Relaxed structures: P63/mmc Ti2AlN(10-10) on Pnma GeS(100)

2 cells of Ti2AlN(10-10) on 5 of GeS(100), with [1-210] along [011]; the film is strained by +2.5% and −4.3% in the plane and +0.3% along its normal. The learned potential PET-MAD placed the film on the substrate, for up to three pairs of terminations. DFT then relaxed up to 6 Å on each side of the interface, with the rest of the substrate held and the rest of the film rigid, and the same atoms of each slab alone.

The strained slab of P63/mmc Ti2AlN(10-10) alone (20 Al, 20 N and 40 Ti atoms), relaxed in r2SCAN+rVV10:
80
Lattice="3.6021 4.4093 0 -10.8062 8.8186 0 0 0 26.88" pbc="T T F"
Al -5.681 7.906 6.72
Al -3.88 10.111 6.72
Ti -4.821 5.367 7.55
Ti -3.02 7.572 7.55
Ti -8.341 8.24 7.55
Ti -6.54 10.445 7.549
N -2.946 5.674 8.198
N -1.145 7.878 8.197
N -8.414 10.138 8.197
N -6.613 12.343 8.197
Ti 0.656 0.9 9.134
Ti 2.457 3.104 9.134
Ti -3.011 3.889 9.134
Ti -1.21 6.094 9.134
Al -6.581 6.804 9.183
Al -4.78 9.008 9.183
Al -0.277 3.497 10.023
Al 1.524 5.701 10.023
Ti -3.915 6.465 10.009
Ti -2.114 8.67 10.009
Ti -7.445 9.347 10.009
Ti -5.644 11.552 10.009
N -3.873 4.592 10.86
N -2.072 6.797 10.86
N -9.29 9.015 10.86
N -7.489 11.22 10.86
Ti 1.497 2.051 11.73
Ti 3.298 4.256 11.73
Ti -2.052 4.942 11.729
Ti -0.251 7.146 11.729
Al -5.68 7.907 11.698
Al -3.879 10.111 11.698
Al -1.178 2.395 12.594
Al 0.623 4.6 12.594
Ti -4.797 5.349 12.561
Ti -2.996 7.554 12.561
Ti -8.365 8.259 12.561
Ti -6.564 10.463 12.561
N -2.978 5.7 13.439
N -1.177 7.905 13.439
N -8.382 10.111 13.44
N -6.58 12.316 13.44
Ti 0.607 0.953 14.309
Ti 2.408 3.157 14.309
Ti -2.969 3.835 14.309
Ti -1.168 6.04 14.309
Al -6.578 6.807 14.281
Al -4.777 9.012 14.281
Ti -3.911 6.461 15.138
Ti -2.11 8.665 15.138
Ti -7.453 9.351 15.137
Ti -5.652 11.556 15.137
Al -0.279 3.498 15.15
Al 1.522 5.703 15.15
N -3.889 4.602 16.01
N -2.087 6.807 16.01
N -9.275 9.004 16.011
N -7.474 11.209 16.011
Ti 1.491 2.057 16.845
Ti 3.292 4.261 16.845
Ti -2.052 4.938 16.848
Ti -0.251 7.142 16.848
Al -5.678 7.911 16.87
Al -3.877 10.116 16.87
Al -1.181 2.398 17.658
Al 0.621 4.603 17.658
Ti -4.757 5.31 17.735
Ti -2.955 7.515 17.735
Ti -8.412 8.301 17.737
Ti -6.61 10.505 17.737
N -2.995 5.711 18.651
N -1.194 7.915 18.651
N -8.373 10.106 18.656
N -6.572 12.311 18.656
Ti 0.579 0.961 19.304
Ti 2.38 3.166 19.304
Ti -2.947 3.836 19.308
Ti -1.146 6.041 19.308
Al -0.28 3.499 20.077
Al 1.521 5.704 20.077
